Relaxed point defects in GeCdIn2N4 (I-42m)

Each is one defect in a periodic cell, named by the atoms that it adds and removes. Nearby atoms may have rearranged, and its site needn't be the most stable one. Unless it was free, the lattice is the bulk crystal's, which may come from another functional.

One N vacancy (Cd8Ge8In16N31, charge +3), relaxed in r2SCAN:
63
Lattice="-9.9396 0 0 0 -9.9396 0 -4.9698 -4.9698 9.2714" pbc="T T T"
Ge -4.967 -9.933 0.009
Ge -9.932 -4.969 0.008
Cd -7.452 -2.521 0.001
N -3.903 -8.859 1.105
N -1.102 -6.053 1.076
N -6.019 -6.017 1.13
N -8.861 -3.903 1.106
N -3.882 -3.881 1.084
N -6.049 -1.102 1.08
N -1.032 -1.03 1.139
In -2.511 -9.922 2.326
In -4.945 -7.432 2.319
In -7.432 -4.944 2.32
In -2.512 -4.945 2.326
In -9.92 -2.509 2.322
In -4.944 -2.515 2.329
In -7.226 -10.092 2.517
In -10.095 -7.228 2.521
N -8.543 -11.348 3.546
N -3.554 -11.346 3.525
N -11.349 -8.547 3.547
N -6.364 -8.502 3.539
N -8.502 -6.368 3.537
N -3.548 -6.374 3.546
N -11.346 -3.55 3.52
N -6.374 -3.551 3.547
Ge -12.419 -12.42 4.63
Cd -4.967 -4.969 4.63
Cd -9.96 -4.929 4.647
Ge -7.439 -12.43 4.655
Cd -4.931 -9.955 4.65
Cd -9.942 -9.943 4.659
Ge -7.462 -7.464 4.662
Ge -12.428 -7.444 4.656
N -11.35 -11.349 5.735
N -6.375 -11.333 5.737
N -8.535 -8.535 5.741
N -3.55 -8.548 5.73
N -11.33 -6.374 5.734
N -6.376 -6.373 5.735
N -3.562 -3.563 5.72
N -8.555 -3.549 5.725
In -9.942 -12.412 6.948
In -4.952 -12.416 6.915
In -12.412 -9.942 6.949
In -4.984 -7.514 6.898
In -12.414 -4.956 6.914
In -7.518 -4.983 6.892
In -7.461 -9.944 6.962
In -9.942 -7.462 6.962
N -6.075 -13.81 8.139
N -13.81 -6.069 8.144
N -11.051 -13.835 8.199
N -13.836 -11.045 8.196
N -8.87 -11.017 8.17
N -11.02 -8.866 8.172
N -6.039 -8.862 8.182
N -8.863 -6.035 8.179
Ge -5.198 -5.196 9.009
Cd -12.278 -12.275 9.149
Cd -7.479 -7.477 9.244
Cd -7.494 -12.421 9.269
Ge -9.928 -9.929 9.265

One N vacancy (Cd8Ge8In16N31, charge +1), relaxed in r2SCAN:
63
Lattice="-9.9396 0 0 0 -9.9396 0 -4.9698 -4.9698 9.2714" pbc="T T T"
Ge -4.979 -9.926 0.014
Cd -7.454 -7.452 0.031
Cd -2.494 -7.445 0.012
Ge -9.926 -4.977 0.013
Ge -4.97 -4.973 0.009
Cd -7.443 -2.496 0.015
N -3.895 -8.853 1.103
N -1.042 -6.079 1.109
N -6.049 -6.047 1.118
N -8.856 -3.892 1.104
N -3.896 -3.895 1.113
N -1.074 -1.075 1.116
N -6.079 -1.042 1.11
In -7.497 -9.861 2.284
In -2.499 -9.929 2.33
In -9.856 -7.508 2.272
In -4.962 -7.451 2.332
In -7.45 -4.96 2.331
In -2.47 -4.987 2.316
In -9.927 -2.498 2.332
In -4.985 -2.47 2.32
N -8.526 -11.315 3.509
N -3.564 -11.345 3.532
N -11.31 -8.529 3.504
N -6.38 -8.526 3.548
N -8.528 -6.384 3.538
N -3.55 -6.381 3.542
N -11.35 -3.56 3.527
N -6.381 -3.551 3.543
Ge -7.454 -12.4 4.626
Cd -9.933 -9.935 4.649
Cd -4.974 -9.943 4.628
Ge -12.395 -7.453 4.623
Cd -9.948 -4.98 4.606
Cd -4.964 -4.965 4.621
Ge -2.485 -2.483 4.628
Ge -7.453 -7.453 4.654
N -11.347 -11.345 5.728
N -6.38 -11.341 5.745
N -3.537 -8.535 5.723
N -11.336 -6.377 5.737
N -6.371 -6.366 5.743
N -3.563 -3.561 5.728
N -8.557 -3.55 5.713
N -8.53 -8.526 5.754
In -4.962 -12.42 6.936
In -4.963 -7.474 6.932
In -12.414 -4.961 6.929
In -7.491 -4.964 6.923
In -9.949 -12.419 6.956
In -12.417 -9.949 6.956
In -7.455 -9.939 6.964
In -9.942 -7.456 6.965
N -11.052 -13.816 8.199
N -6.054 -13.829 8.167
N -13.817 -11.047 8.198
N -8.866 -11.018 8.179
N -11.018 -8.866 8.181
N -6.03 -8.864 8.181
N -13.81 -6.043 8.175
N -8.871 -6.03 8.183
Ge -5.053 -5.051 9.195
Cd -7.475 -7.471 9.262

One N vacancy (Cd8Ge8In16N31, charge +2, atomic moments summing to 0.6 μB), relaxed in r2SCAN:
63
Lattice="-9.9396 0 0 0 -9.9396 0 -4.9698 -4.9698 9.2714" pbc="T T T"
Ge -4.973 -9.929 0.014
Cd -2.508 -7.444 0.005
Ge -9.929 -4.972 0.012
Ge -4.966 -4.967 0.002
Cd -7.444 -2.507 0.011
N -3.897 -8.854 1.104
N -1.069 -6.066 1.095
N -6.036 -6.035 1.123
N -8.857 -3.896 1.105
N -3.892 -3.89 1.104
N -6.063 -1.068 1.099
N -1.06 -1.058 1.121
In -2.506 -9.926 2.329
In -4.951 -7.438 2.327
In -7.439 -4.95 2.328
In -2.487 -4.97 2.324
In -9.924 -2.503 2.327
In -4.969 -2.489 2.328
In -7.389 -9.952 2.378
In -9.947 -7.397 2.372
N -8.535 -11.332 3.525
N -3.559 -11.345 3.529
N -11.329 -8.537 3.521
N -6.368 -8.511 3.548
N -8.513 -6.371 3.545
N -3.549 -6.377 3.547
N -11.348 -3.555 3.524
N -6.376 -3.552 3.549
Ge -7.446 -12.409 4.639
Cd -4.958 -9.949 4.631
Ge -12.406 -7.448 4.636
Cd -9.954 -4.959 4.621
Cd -4.965 -4.966 4.628
Ge -2.482 -2.482 4.629
Cd -9.94 -9.94 4.654
Ge -7.455 -7.456 4.662
N -11.349 -11.347 5.732
N -6.376 -11.334 5.74
N -8.532 -8.53 5.747
N -3.542 -8.544 5.724
N -11.331 -6.376 5.736
N -6.372 -6.367 5.744
N -3.561 -3.562 5.724
N -8.558 -3.546 5.718
In -4.955 -12.414 6.923
In -4.971 -7.497 6.913
In -12.41 -4.958 6.92
In -7.507 -4.971 6.907
In -9.949 -12.414 6.956
In -12.414 -9.949 6.957
In -7.458 -9.941 6.962
In -9.942 -7.46 6.963
N -6.066 -13.815 8.147
N -11.052 -13.824 8.204
N -13.826 -11.046 8.201
N -8.868 -11.016 8.175
N -11.019 -8.864 8.177
N -6.035 -8.862 8.182
N -13.807 -6.059 8.154
N -8.866 -6.032 8.182
Ge -5.123 -5.122 9.094
Cd -12.372 -12.369 9.256
Cd -7.481 -7.48 9.253

One Cd vacancy (Cd7Ge8In16N32, charge -2), relaxed in r2SCAN:
63
Lattice="-9.9396 0 0 0 -9.9396 0 -4.9698 -4.9698 9.2714" pbc="T T T"
Ge -9.937 -9.94 0.018
Cd -2.483 -7.455 0.008
Cd -7.456 -2.483 0.011
N -8.85 -8.852 1.098
N -3.874 -8.885 1.105
N -1.051 -6.065 1.104
N -6.045 -6.045 1.078
N -8.887 -3.875 1.106
N -3.892 -3.892 1.077
N -6.064 -1.051 1.105
N -1.085 -1.086 1.099
In -4.961 -7.459 2.295
In -7.458 -4.963 2.296
In -2.477 -4.977 2.293
In -4.975 -2.479 2.294
In -7.499 -9.938 2.39
In -2.437 -9.939 2.388
In -9.937 -7.502 2.388
In -9.938 -2.438 2.39
N -8.483 -11.393 3.523
N -3.574 -11.369 3.531
N -11.395 -8.482 3.52
N -6.361 -8.508 3.534
N -8.508 -6.364 3.532
N -3.589 -6.347 3.518
N -11.369 -3.577 3.532
N -6.347 -3.59 3.517
Cd -4.968 -9.94 4.624
Ge -2.496 -7.442 4.605
Cd -9.938 -4.97 4.624
Cd -4.968 -4.968 4.624
Ge -7.438 -2.498 4.603
Ge -7.437 -7.44 4.657
Ge -2.497 -2.5 4.655
N -11.393 -11.392 5.731
N -6.361 -11.366 5.725
N -8.485 -8.483 5.734
N -3.576 -8.512 5.725
N -11.366 -6.361 5.726
N -6.345 -6.344 5.741
N -8.512 -3.575 5.724
N -3.593 -3.592 5.742
In -9.939 -12.376 6.868
In -12.375 -9.941 6.87
In -7.499 -9.937 6.87
In -9.936 -7.499 6.872
In -4.962 -12.417 6.964
In -4.973 -7.46 6.962
In -12.417 -4.964 6.963
In -7.46 -4.974 6.962
N -10.99 -13.815 8.153
N -6.044 -13.833 8.181
N -13.815 -10.988 8.153
N -8.853 -11.023 8.158
N -11.023 -8.853 8.16
N -6.061 -8.886 8.153
N -8.887 -6.061 8.153
N -13.833 -6.044 8.181
Cd -12.421 -12.421 9.241
Ge -9.937 -9.94 9.243
Cd -7.454 -7.454 9.241
Ge -4.968 -9.939 9.266
Ge -9.938 -4.969 9.266

One Ge vacancy (Cd8Ge7In16N32, charge -4), relaxed in r2SCAN:
63
Lattice="-9.9396 0 0 0 -9.9396 0 -4.9698 -4.9698 9.2714" pbc="T T T"
Ge -9.936 -4.967 0
Ge -4.968 -4.968 0
Ge -4.97 -0.001 0
N -3.92 -8.858 1.121
N -8.749 -8.736 1.14
N -6.037 -6.033 1.102
N -1.079 -6.017 1.122
N -8.857 -3.91 1.118
N -3.903 -3.901 1.103
N -1.202 -1.19 1.14
N -6.027 -1.081 1.119
In -2.454 -9.976 2.27
In -7.498 -9.903 2.262
In -9.903 -7.485 2.27
In -4.991 -7.459 2.328
In -7.46 -4.986 2.328
In -2.479 -4.947 2.33
In -4.951 -2.477 2.329
In -9.975 -2.441 2.263
N -8.518 -11.36 3.511
N -11.36 -8.519 3.504
N -3.57 -6.368 3.535
N -6.366 -3.571 3.537
N -3.587 -11.348 3.581
N -6.361 -8.528 3.573
N -8.529 -6.351 3.58
N -11.349 -3.577 3.575
Ge -12.428 -12.428 4.648
Cd -9.939 -9.937 4.568
Cd -4.976 -9.938 4.632
Ge -2.478 -7.461 4.622
Ge -7.449 -7.449 4.646
Cd -9.94 -4.963 4.632
Ge -7.456 -2.483 4.626
Cd -4.967 -4.971 4.692
N -11.333 -11.335 5.733
N -6.378 -11.33 5.701
N -3.56 -8.554 5.689
N -8.542 -8.543 5.732
N -11.325 -6.379 5.688
N -8.547 -3.561 5.701
N -6.387 -6.389 5.759
N -3.549 -3.55 5.76
In -9.918 -12.429 6.941
In -7.45 -9.958 6.941
In -12.428 -9.918 6.936
In -9.96 -7.451 6.935
In -4.997 -12.464 7.003
In -4.93 -7.417 6.998
In -12.461 -5.008 6.998
In -7.414 -4.941 7.002
N -10.989 -13.831 8.145
N -6.148 -13.73 8.133
N -13.828 -10.987 8.146
N -6.046 -8.889 8.145
N -13.738 -6.14 8.125
N -8.892 -6.05 8.146
N -8.869 -11.008 8.171
N -11.004 -8.874 8.166
Cd -12.445 -7.431 9.25
Cd -12.434 -12.434 9.267
Cd -7.436 -12.441 9.265
Cd -7.444 -7.444 9.266

One Ge vacancy (Cd8Ge7In16N32, charge -3, atomic moments summing to 0.7 μB), loosely relaxed in r2SCAN:
63
Lattice="-9.9396 0 0 0 -9.9396 0 -4.9698 -4.9698 9.2714" pbc="T T T"
Ge -4.964 -9.935 0.006
Cd -7.461 -7.447 0.006
Ge -4.971 -4.964 0.01
Ge -0.003 -4.975 0.006
Cd -2.489 -2.474 0.01
Cd -7.426 -2.512 0.073
N -3.907 -8.856 1.12
N -8.748 -8.789 1.088
N -6.04 -6.03 1.111
N -1.082 -6.033 1.12
N -8.866 -3.913 1.123
N -3.907 -3.897 1.113
N -1.146 -1.181 1.085
N -6.025 -1.073 1.124
In -2.418 -9.976 2.235
In -9.903 -7.524 2.233
In -7.492 -9.899 2.276
In -4.986 -7.462 2.324
In -7.469 -4.992 2.339
In -2.477 -4.956 2.326
In -4.947 -2.469 2.34
In -9.981 -2.443 2.275
N -8.526 -11.352 3.513
N -11.361 -8.518 3.515
N -3.578 -6.363 3.539
N -6.377 -3.562 3.529
N -3.564 -11.323 3.566
N -6.361 -8.525 3.578
N -8.556 -6.376 3.563
N -11.354 -3.577 3.577
Ge -12.424 -12.414 4.643
Cd -9.942 -9.936 4.58
Cd -4.967 -9.935 4.637
Ge -7.464 -7.453 4.642
Ge -2.489 -7.45 4.623
Cd -9.943 -4.972 4.635
Ge -7.461 -2.478 4.623
Cd -4.981 -4.959 4.667
N -11.339 -11.329 5.738
N -6.38 -11.328 5.702
N -8.549 -8.538 5.737
N -3.568 -8.517 5.732
N -11.359 -6.371 5.729
N -6.407 -6.366 5.745
N -8.551 -3.559 5.701
N -3.572 -3.532 5.745
In -9.917 -12.416 6.94
In -7.46 -9.958 6.94
In -12.432 -9.927 6.948
In -9.951 -7.445 6.948
In -5.016 -12.454 7.012
In -5.024 -7.451 6.968
In -12.423 -4.914 6.964
In -7.425 -4.922 7.011
N -13.629 -6.245 8.03
N -10.982 -13.813 8.16
N -6.097 -13.782 8.16
N -13.833 -10.987 8.151
N -8.873 -11.002 8.178
N -11.013 -8.863 8.173
N -6.064 -8.895 8.161
N -8.891 -6.045 8.152
Cd -7.429 -12.449 9.238

One In vacancy (Cd8Ge8In15N32, charge -3), loosely relaxed in r2SCAN:
63
Lattice="-9.9396 0 0 0 -9.9396 0 -4.9698 -4.9698 9.2714" pbc="T T T"
Ge -9.906 -9.947 0.016
Ge -4.965 -4.983 0
Ge -0.031 -4.97 0.021
Cd -7.444 -2.474 0
Cd -2.497 -2.496 0.001
Cd -2.364 -7.463 0.092
Cd -7.575 -7.449 0.096
N -8.862 -8.903 1.069
N -3.882 -8.859 1.087
N -6.057 -6.05 1.087
N -1.087 -6.007 1.071
N -8.848 -3.87 1.086
N -3.902 -3.903 1.11
N -6.038 -1.065 1.108
N -1.09 -1.103 1.084
In -7.505 -9.884 2.298
In -2.431 -9.891 2.331
In -4.969 -7.456 2.309
In -7.504 -5.018 2.333
In -2.437 -5.025 2.301
In -9.94 -2.487 2.324
In -4.969 -2.482 2.313
N -3.551 -11.358 3.522
N -8.534 -11.337 3.543
N -6.356 -8.543 3.547
N -11.348 -3.573 3.546
N -6.386 -3.548 3.522
N -11.392 -8.529 3.555
N -8.489 -6.377 3.555
N -3.587 -6.367 3.551
Cd -9.932 -9.814 4.524
Cd -9.947 -5.096 4.525
Ge -12.413 -12.423 4.635
Cd -4.961 -9.951 4.623
Ge -2.489 -7.49 4.62
Ge -7.45 -7.422 4.616
Cd -4.98 -4.956 4.625
Ge -7.465 -2.486 4.633
N -6.377 -11.356 5.741
N -11.325 -11.335 5.717
N -8.554 -3.57 5.716
N -3.563 -3.55 5.743
N -8.497 -8.525 5.753
N -3.591 -8.542 5.754
N -11.384 -6.384 5.755
N -6.35 -6.368 5.751
In -9.939 -12.425 6.948
In -12.417 -9.94 6.935
In -9.94 -7.456 6.924
In -7.464 -4.971 6.931
In -4.971 -12.425 6.982
In -7.454 -9.947 6.97
In -4.972 -7.456 6.951
In -12.425 -4.963 6.97
N -6.04 -13.873 8.149
N -13.826 -6.074 8.149
N -11.022 -13.811 8.183
N -13.84 -10.98 8.152
N -8.854 -11.038 8.183
N -11.006 -8.865 8.164
N -6.053 -8.839 8.155
N -8.874 -6.047 8.162
Ge -9.94 -14.898 9.27

One In vacancy (Cd8Ge8In15N32, charge -2, atomic moments summing to 0.7 μB), loosely relaxed in r2SCAN:
63
Lattice="-9.9396 0 0 0 -9.9396 0 -4.9698 -4.9698 9.2714" pbc="T T T"
Ge -4.975 -9.923 0.002
Ge -4.967 -4.975 0
Ge -0.031 -4.977 0.024
Cd -7.44 -2.485 0.006
Cd -2.385 -7.452 0.075
Cd -7.551 -7.42 0.077
N -8.81 -8.951 1.02
N -3.889 -8.85 1.089
N -6.057 -6.04 1.094
N -1.086 -6.022 1.071
N -8.849 -3.876 1.086
N -3.903 -3.891 1.106
N -6.046 -1.06 1.109
N -1.092 -1.103 1.089
In -7.474 -9.908 2.336
In -2.468 -9.921 2.306
In -4.973 -7.445 2.312
In -7.509 -5.017 2.34
In -2.434 -5.009 2.285
In -9.938 -2.498 2.322
In -4.975 -2.485 2.316
N -3.561 -11.351 3.529
N -8.537 -11.343 3.543
N -3.573 -6.36 3.536
N -11.352 -3.567 3.541
N -6.389 -3.549 3.524
N -11.416 -8.606 3.604
N -6.356 -8.533 3.553
N -8.499 -6.38 3.556
Cd -9.941 -5.076 4.52
Cd -9.91 -9.857 4.578
Cd -4.964 -9.945 4.635
Ge -7.453 -7.419 4.622
Ge -2.485 -7.447 4.622
Cd -4.98 -4.956 4.619
Ge -12.416 -2.483 4.633
Ge -7.465 -2.489 4.638
N -6.381 -11.351 5.74
N -11.333 -11.334 5.72
N -3.559 -8.53 5.74
N -8.563 -3.568 5.717
N -3.565 -3.55 5.739
N -8.494 -8.524 5.756
N -11.365 -6.374 5.75
N -6.343 -6.371 5.752
In -12.415 -9.939 6.946
In -9.931 -7.453 6.929
In -7.47 -4.973 6.92
In -9.94 -12.421 6.953
In -4.976 -12.423 6.972
In -7.453 -9.947 6.976
In -4.965 -7.453 6.951
In -12.418 -4.955 6.956
N -6.052 -13.866 8.144
N -13.842 -10.986 8.15
N -11.038 -13.803 8.194
N -8.862 -11.032 8.182
N -11.005 -8.858 8.163
N -6.041 -8.841 8.15
N -13.809 -6.062 8.159
N -8.877 -6.035 8.166
Cd -7.469 -7.47 9.256
Ge -4.977 -4.995 9.261

One interstitial N atom (Cd8Ge8In16N33, charge +1, atomic moments summing to 1.5 μB), loosely relaxed in r2SCAN:
65
Lattice="-9.9396 0 0 0 -9.9396 0 -4.9698 -4.9698 9.2714" pbc="T T T"
Cd -2.476 -7.459 0.01
N -8.885 -9.378 1.141
N -3.896 -8.865 1.09
N -6.014 -6.007 1.123
N -1.135 -5.987 1.087
N -8.858 -3.906 1.098
N -3.9 -3.872 1.089
N -1.153 -1.182 1.076
N -6.022 -1.111 1.088
N -8.721 -8.102 1.177
In -2.486 -9.947 2.296
In -4.979 -7.464 2.309
In -7.446 -4.964 2.329
In -2.537 -4.931 2.325
In -9.949 -2.524 2.32
In -4.945 -2.5 2.331
In -7.299 -10.098 2.477
In -10.082 -7.159 2.54
N -3.549 -11.343 3.539
N -11.35 -8.528 3.52
N -6.386 -8.524 3.543
N -3.574 -6.381 3.524
N -6.364 -3.564 3.545
N -8.547 -11.405 3.572
N -8.522 -6.278 3.645
N -11.362 -3.568 3.552
Ge -12.425 -12.423 4.649
Cd -4.953 -9.963 4.644
Cd -9.941 -9.945 4.611
Ge -2.504 -7.453 4.625
Cd -4.974 -4.982 4.643
Ge -7.465 -7.454 4.653
Cd -9.969 -4.897 4.721
Ge -7.44 -2.519 4.663
N -6.37 -11.357 5.737
N -11.338 -11.348 5.736
N -3.56 -8.551 5.694
N -8.543 -8.549 5.725
N -11.36 -6.386 5.724
N -6.372 -6.392 5.739
N -3.567 -3.568 5.742
N -8.512 -3.563 5.773
In -9.915 -12.414 6.944
In -7.463 -9.958 6.943
In -12.411 -9.912 6.913
In -9.949 -7.465 6.932
In -4.983 -7.528 6.892
In -12.441 -4.988 6.947
In -7.468 -4.999 6.939
In -4.967 -12.439 6.96
N -11.016 -13.852 8.148
N -13.85 -10.979 8.12
N -13.843 -6.141 8.106
N -6.047 -13.868 8.179
N -8.859 -11.021 8.182
N -11.014 -8.867 8.16
N -6.057 -8.878 8.151
N -8.882 -6.053 8.15
Cd -12.212 -12.205 9.03
Ge -5.105 -5.201 9.138
Cd -7.505 -7.507 9.209
Ge -9.925 -9.923 9.268
Ge -4.973 -9.931 9.26
Cd -12.417 -7.478 9.267
Ge -9.935 -4.978 9.264

One interstitial N atom (Cd8Ge8In16N33, charge +3), loosely relaxed in r2SCAN:
65
Lattice="-9.9396 0 0 0 -9.9396 0 -4.9698 -4.9698 9.2714" pbc="T T T"
N -3.928 -3.929 1.043
N -1.042 -1.047 1.044
N -8.844 -8.848 1.06
N -3.916 -8.847 1.077
N -6.063 -6.07 1.061
N -1.05 -6.068 1.085
N -8.845 -3.925 1.087
N -6.071 -1.059 1.075
In -2.386 -9.772 2.151
In -2.572 -5.122 2.159
In -5.142 -2.585 2.153
In -9.792 -2.406 2.164
In -7.461 -9.914 2.294
In -9.902 -7.464 2.297
In -4.999 -7.454 2.296
In -7.447 -5.012 2.299
N -2.552 -2.421 2.685
N -11.683 -3.221 3.349
N -3.323 -11.601 3.437
N -8.532 -11.342 3.528
N -11.327 -8.535 3.532
N -6.387 -8.528 3.509
N -8.513 -6.401 3.514
N -3.571 -6.38 3.527
N -6.378 -3.587 3.533
Cd -9.928 -9.938 4.624
Ge -7.447 -7.466 4.632
Ge -2.482 -7.46 4.608
Cd -4.973 -4.984 4.626
Ge -7.453 -2.492 4.609
Cd -5.088 -9.827 4.737
Cd -9.799 -5.116 4.765
Ge -12.424 -12.43 5.049
N -6.364 -11.353 5.697
N -3.562 -8.551 5.694
N -8.53 -8.541 5.718
N -11.344 -6.375 5.701
N -6.372 -6.383 5.717
N -8.542 -3.569 5.7
N -11.288 -11.304 5.862
N -3.608 -3.627 5.864
In -7.46 -9.931 6.947
In -9.921 -7.478 6.95
In -4.981 -7.452 6.946
In -7.437 -4.992 6.948
In -9.872 -12.457 7.017
In -5.03 -12.405 7.011
In -12.449 -9.884 7.01
In -12.394 -5.043 7.018
N -11.006 -13.846 8.162
N -6.067 -13.841 8.164
N -13.839 -11.014 8.16
N -8.833 -11.017 8.167
N -6.045 -8.867 8.162
N -11.014 -8.848 8.164
N -13.835 -6.08 8.165
N -8.86 -6.053 8.158
Cd -12.422 -12.429 9.23
Cd -7.449 -12.426 9.233
Ge -9.966 -9.975 9.23
Cd -12.429 -7.467 9.233
Cd -7.454 -7.457 9.234
Ge -14.877 -4.948 9.229
Ge -4.971 -9.943 9.252
Ge -9.933 -4.982 9.25

One interstitial N atom (Cd8Ge8In16N33, charge -1), loosely relaxed in r2SCAN:
65
Lattice="-9.9396 0 0 0 -9.9396 0 -4.9698 -4.9698 9.2714" pbc="T T T"
Ge -4.968 -9.938 0.004
Ge -0.009 -4.95 0.007
Ge -4.943 -4.932 0.022
Cd -7.515 -2.502 0
N -3.917 -8.872 1.145
N -1.102 -6.061 1.072
N -3.859 -3.841 1.08
N -6.065 -1.094 1.075
N -1.071 -1.051 1.138
N -5.958 -5.941 1.219
N -8.893 -3.897 1.154
N -8.457 -8.451 1.258
In -7.396 -9.921 2.34
In -2.499 -4.967 2.294
In -4.976 -2.487 2.306
In -2.489 -9.918 2.356
In -4.977 -7.462 2.379
In -9.921 -7.378 2.354
In -7.476 -4.961 2.38
In -9.938 -2.469 2.36
N -3.566 -11.361 3.53
N -8.501 -11.321 3.541
N -11.339 -8.485 3.534
N -11.389 -3.549 3.526
N -6.347 -8.552 3.618
N -8.56 -6.318 3.636
N -3.564 -6.347 3.551
N -6.368 -3.544 3.553
Cd -9.938 -9.92 4.602
Ge -7.484 -7.477 4.642
Ge -2.496 -7.428 4.648
Ge -7.439 -12.416 4.656
Ge -2.519 -12.437 4.662
Cd -4.996 -10.05 4.674
Cd -10.07 -4.973 4.658
Cd -4.966 -4.943 4.683
N -3.565 -8.589 5.644
N -8.617 -3.545 5.639
N -11.349 -11.335 5.709
N -6.4 -6.396 5.697
N -6.363 -11.417 5.83
N -8.555 -8.544 5.766
N -11.423 -6.358 5.815
N -3.574 -3.553 5.794
In -5.036 -7.596 6.822
In -7.634 -5.042 6.786
In -9.934 -12.409 6.917
In -12.418 -9.911 6.909
In -7.475 -9.979 6.97
In -9.99 -7.467 6.964
In -12.519 -4.941 7.127
In -4.937 -12.512 7.178
N -6.312 -13.968 8.01
N -13.953 -6.262 8.053
N -10.96 -13.813 8.16
N -8.888 -11.027 8.197
N -13.813 -10.916 8.16
N -11.037 -8.874 8.196
N -6.094 -8.878 8.181
N -8.899 -6.079 8.174
Ge -5.179 -5.145 9.008
N -13.937 -13.73 9.249
Cd -12.168 -12.161 9.161
Cd -7.477 -12.481 9.256
Cd -7.445 -7.426 9.252

One interstitial N atom (Cd8Ge8In16N33, charge -3), loosely relaxed in r2SCAN:
65
Lattice="-9.9396 0 0 0 -9.9396 0 -4.9698 -4.9698 9.2714" pbc="T T T"
Ge -9.92 -9.891 0.008
Ge -4.969 -9.941 0.009
Ge -5.022 -4.992 0.007
Ge -0.142 -4.829 0.107
N -1.291 -3.68 1.042
N -8.76 -8.868 1.074
N -3.901 -8.877 1.112
N -1.04 -6.271 1.079
N -6.044 -6.151 1.076
N -8.64 -3.93 1.08
N -4.074 -3.931 1.146
N -6.034 -1.071 1.11
N -1.041 -0.896 1.149
In -7.453 -9.972 2.338
In -2.487 -9.936 2.348
In -9.896 -7.529 2.308
In -4.94 -7.457 2.34
In -7.385 -5.016 2.309
In -2.417 -4.913 2.26
In -9.998 -2.553 2.26
In -4.975 -2.486 2.345
N -8.56 -11.389 3.523
N -6.364 -8.547 3.546
N -8.513 -6.4 3.527
N -3.522 -6.35 3.523
N -3.566 -11.347 3.584
N -11.328 -8.537 3.565
N -6.373 -3.585 3.563
N -11.329 -3.583 3.787
Cd -9.973 -9.992 4.626
Ge -7.447 -7.465 4.631
Ge -12.391 -7.435 4.625
Cd -9.903 -5.01 4.634
Cd -4.919 -4.937 4.625
Ge -7.476 -2.522 4.623
Ge -12.433 -12.418 4.728
Cd -4.979 -9.935 4.703
N -6.418 -11.375 5.698
N -8.567 -8.533 5.689
N -3.539 -8.494 5.698
N -6.379 -6.343 5.688
N -11.389 -11.297 5.819
N -11.341 -6.373 5.761
N -8.54 -3.572 5.759
N -3.615 -3.522 5.82
In -9.957 -12.422 6.946
In -7.504 -9.959 6.904
In -9.944 -7.477 6.947
In -4.954 -7.408 6.903
In -12.43 -4.954 6.947
In -7.436 -4.966 6.947
In -5.007 -12.332 7.013
In -12.519 -9.905 7.011
N -5.936 -8.975 7.799
N -6.034 -13.833 8.135
N -11.019 -8.879 8.134
N -11.002 -13.849 8.161
N -13.873 -10.977 8.248
N -8.882 -11.021 8.168
N -13.831 -6.029 8.167
N -8.865 -6.046 8.158
Cd -12.448 -12.402 9.225
Cd -7.486 -7.425 9.189
Cd -7.468 -12.451 9.268
Cd -12.399 -7.444 9.265

One interstitial N atom (Cd8Ge8In16N33, charge +2, atomic moments summing to 0.7 μB), loosely relaxed in r2SCAN:
65
Lattice="-9.9396 0 0 0 -9.9396 0 -4.9698 -4.9698 9.2714" pbc="T T T"
Cd -2.492 -7.462 0.01
Cd -7.452 -2.513 0
N -8.841 -9.336 1.074
N -3.902 -8.865 1.097
N -8.713 -8.143 1.125
N -6.013 -6.011 1.129
N -1.126 -6.009 1.087
N -8.858 -3.91 1.102
N -3.892 -3.878 1.09
N -6.029 -1.116 1.083
N -1.127 -1.142 1.101
In -2.507 -9.945 2.309
In -4.966 -7.458 2.317
In -7.446 -4.963 2.325
In -2.535 -4.927 2.33
In -9.939 -2.526 2.322
In -4.944 -2.515 2.329
In -7.231 -10.129 2.53
In -10.132 -7.123 2.593
N -3.555 -11.352 3.539
N -11.357 -8.537 3.531
N -3.567 -6.376 3.531
N -11.357 -3.561 3.547
N -6.37 -3.566 3.543
N -8.547 -11.392 3.565
N -6.375 -8.52 3.551
N -8.522 -6.31 3.616
Cd -9.94 -9.946 4.624
Ge -2.51 -7.449 4.638
Cd -4.974 -4.979 4.643
Ge -12.424 -12.423 4.651
Cd -4.939 -9.971 4.66
Ge -7.466 -7.467 4.661
Cd -9.974 -4.894 4.718
Ge -7.441 -2.518 4.659
N -6.377 -11.355 5.736
N -11.342 -11.345 5.741
N -8.545 -8.55 5.734
N -3.566 -8.547 5.705
N -11.353 -6.387 5.726
N -6.381 -6.387 5.735
N -3.566 -3.569 5.74
N -8.526 -3.563 5.754
In -9.908 -12.411 6.935
In -4.971 -12.438 6.945
In -12.408 -9.902 6.912
In -9.949 -7.467 6.946
In -4.999 -7.532 6.89
In -12.437 -4.987 6.935
In -7.495 -5 6.921
In -7.465 -9.958 6.951
N -13.844 -10.997 8.132
N -13.848 -6.13 8.113
N -11.019 -13.852 8.151
N -6.073 -13.858 8.157
N -8.861 -11.024 8.185
N -11.017 -8.868 8.17
N -6.055 -8.882 8.166
N -8.878 -6.054 8.163
Cd -12.159 -12.164 8.98
Ge -5.172 -5.221 9.076
Cd -7.5 -7.502 9.221
Ge -9.921 -9.924 9.27
Ge -4.966 -9.936 9.266
Ge -9.934 -4.976 9.269
